Relaxed surfaces of TaC2Ti2O3LiMg (P63mc)

Miller indices refer to the conventional cell with roughly a = 3.1 Å, c = 25.3 Å. A slab's termination, or an adsorbate's site, needn't be the most stable one. Unless it was free, the lattice is the bulk crystal's, which may come from another functional.

A (0001) slab (4 C, 2 Li, 2 Mg, 6 O, 2 Ta and 4 Ti atoms), relaxed in r2SCAN with the first 12 atoms held:
20
Lattice="3.055 0 0 -1.5275 2.6457 0 0 0 38.2595" pbc="T T F"
Ti 0 1.764 12.157
C 1.527 0.882 13.28
Ta 0 0 14.605
C 0 1.764 15.942
Ti 1.527 0.882 17.148
O 0 0 18.177
Li 0 0 20.082
O 1.527 0.882 21.114
Mg 0 1.764 22.086
O 0 0 23.52
Ti 1.527 0.882 24.789
C 0 1.764 25.912
Li 0 0 7.576
O 0 1.764 8.409
Mg 1.527 0.882 9.52
O 0 0 10.797
Ta 0 0 27.237
C 1.527 0.882 28.566
Ti 0 1.764 29.859
O 0 0 30.747
